Relaxed point defects in Sr4Sb2O (I4/mmm)

Each is one defect in a periodic cell, named by the atoms that it adds and removes. Nearby atoms may have rearranged, and its site needn't be the most stable one. Unless it was free, the lattice is the bulk crystal's, which may come from another functional.

Sr in place of one Sb atom (O8Sb15Sr33, charge -4, atomic moments summing to 0.3 μB), relaxed in r2SCAN:
56
Lattice="-9.9609 0 0 0 -9.9609 0 -4.9805 -4.9805 17.2998" pbc="T T T"
Sb -2.453 -7.454 2.217
Sb -7.337 -2.502 2.244
Sb -2.436 -2.445 2.238
Sb -7.346 -7.42 2.272
Sr -9.822 -9.897 2.593
Sr -4.875 -4.978 2.979
Sr -4.818 -9.936 3.083
Sr -10.039 -4.915 3.125
Sr -2.549 -7.152 5.515
Sr -2.752 -2.874 5.525
Sr -7.576 -7.502 5.604
Sr -7.479 -2.44 5.565
Sr -10.428 -10.245 5.729
Sb -4.983 -9.965 6.325
Sb -5.167 -5.039 6.351
Sb -9.996 -4.891 6.393
Sr -10.05 -12.435 8.748
Sr -7.576 -10.001 8.705
Sr -2.538 -9.996 8.735
Sr -10.061 -7.507 8.703
Sr -5.04 -7.51 8.717
Sr -7.574 -4.99 8.748
Sr -5.045 -12.453 8.774
Sr -12.492 -4.99 8.833
O -7.532 -7.489 8.967
O -7.499 -12.483 9.084
O -12.544 -7.448 9.095
O -12.568 -12.51 9.176
Sb -5.045 -9.968 11.112
Sb -10.009 -5.007 11.132
Sb -5.052 -5.007 11.115
Sb -10.013 -9.967 11.163
Sr -7.532 -7.501 11.519
Sr -12.487 -12.434 11.598
Sr -7.531 -12.442 11.557
Sr -12.496 -7.513 11.563
Sr -9.933 -9.941 14.424
Sr -4.937 -9.937 14.399
Sr -9.911 -4.973 14.394
Sr -4.936 -4.97 14.387
Sb -12.414 -12.446 14.909
Sb -7.399 -12.447 14.877
Sb -12.418 -7.444 14.891
Sb -7.391 -7.444 14.859
O -9.899 -9.943 16.977
O -4.929 -9.936 16.996
O -9.892 -4.963 16.983
Sr -14.881 -12.393 17.242
Sr -9.889 -12.428 17.231
Sr -7.419 -9.936 17.21
Sr -14.882 -7.474 17.239
Sr -9.886 -7.456 17.232
O -14.857 -4.954 17.192
Sr -12.343 -4.962 17.237
Sr -7.424 -4.959 17.2
Sr -12.388 -9.932 17.266

One Sr vacancy (O16Sb32Sr63, charge -2), relaxed in r2SCAN:
111
Lattice="-9.9609 -9.9609 0 9.9609 -9.9609 0 0 0 17.2998" pbc="T T T"
Sr -2.389 -15.129 0.006
O 0 -14.8 0.016
Sr -4.981 -12.445 0.002
Sr 0 -12.434 0.002
Sr -2.493 -9.97 0.002
Sr 2.493 -9.97 -0.001
O 0 -9.934 0
O 4.984 -9.946 0
Sr 7.574 -9.763 0.003
Sr 0 -7.464 0
Sr 4.945 -7.465 0.003
O -4.985 -4.985 0.001
Sr -2.493 -4.96 0
O 0 -4.997 -0.001
Sr 2.493 -4.96 0
O 4.985 -4.985 0.004
Sr 0 -2.498 -0.001
Sb -2.487 -12.458 2.382
Sb 2.492 -12.457 2.375
Sb -7.471 -12.432 2.378
Sb 7.475 -12.433 2.378
Sb -2.468 -7.464 2.386
Sb 2.469 -7.464 2.389
Sb -7.359 -7.467 2.458
Sb 7.362 -7.468 2.474
Sr -0.002 -19.761 2.749
Sr -0.002 -15.099 2.735
Sr -4.96 -14.929 2.885
Sr 4.967 -14.927 2.882
Sr -4.994 -9.967 2.883
Sr -0.001 -9.973 2.897
Sr 5.001 -9.964 2.888
Sr 0.001 -4.958 2.896
Sr -2.476 -12.468 5.71
Sr 2.475 -12.472 5.699
Sr -7.483 -12.426 5.701
Sr 7.482 -12.429 5.71
Sr -7.461 -7.465 5.715
Sr -2.5 -7.468 5.724
Sr 2.492 -7.469 5.722
Sr 7.466 -7.467 5.761
Sb 0.01 -14.944 6.24
Sb -9.951 -9.951 6.241
Sb -4.973 -9.957 6.269
Sb -0.004 -9.957 6.263
Sb 4.961 -9.971 6.265
Sb -4.976 -4.976 6.267
Sb -0.003 -4.975 6.262
Sb 4.964 -4.966 6.265
Sr 0 -17.429 8.65
Sr -2.49 -14.941 8.645
O -2.487 -12.455 8.634
Sr 4.981 -12.449 8.65
O 7.475 -12.441 8.637
Sr 2.487 -9.967 8.65
Sr 7.47 -9.958 8.645
O 2.486 -7.467 8.64
Sr 4.973 -7.468 8.643
O 7.465 -7.469 8.579
Sr 2.488 -4.968 8.65
Sr 0 -2.474 8.65
Sr 2.49 -14.941 8.655
Sr 0 -12.463 8.65
O 2.486 -12.456 8.667
O -7.475 -12.442 8.661
Sr -4.981 -12.449 8.65
Sr -7.469 -9.958 8.655
Sr -2.487 -9.967 8.651
O -7.465 -7.47 8.721
Sr -4.973 -7.468 8.657
O -2.486 -7.467 8.66
Sr 0 -7.468 8.65
Sr -2.487 -4.968 8.65
Sb -4.961 -9.972 11.036
Sb 0.004 -9.958 11.038
Sb 4.974 -9.958 11.032
Sb -4.963 -4.966 11.035
Sb 0.003 -4.975 11.037
Sb 4.976 -4.977 11.032
Sb -0.01 -14.945 11.06
Sb 9.951 -9.951 11.059
Sr -7.465 -7.469 11.538
Sr -2.476 -12.472 11.599
Sr 2.476 -12.468 11.589
Sr -7.482 -12.429 11.59
Sr 7.483 -12.425 11.6
Sr -2.493 -7.469 11.578
Sr 2.499 -7.468 11.576
Sr 7.462 -7.468 11.585
Sr -4.967 -14.927 14.415
Sr 4.959 -14.929 14.413
Sr -5.002 -9.963 14.415
Sr 0.001 -9.973 14.402
Sr 4.993 -9.967 14.419
Sr -0.001 -4.959 14.403
Sr 0.001 -19.76 14.563
Sr 0.003 -15.098 14.553
Sb -7.363 -7.465 14.826
Sb 7.36 -7.464 14.842
Sb -2.489 -12.46 14.925
Sb 2.484 -12.46 14.919
Sb -7.472 -12.434 14.921
Sb 7.468 -12.435 14.921
Sb -2.469 -7.465 14.911
Sb 2.468 -7.464 14.914
Sr 2.389 -15.128 17.295
Sr 4.98 -12.445 17.298
O -4.984 -9.946 17.295
Sr -7.575 -9.762 17.296
Sr -4.945 -7.465 17.297
O 0 -0.133 17.284
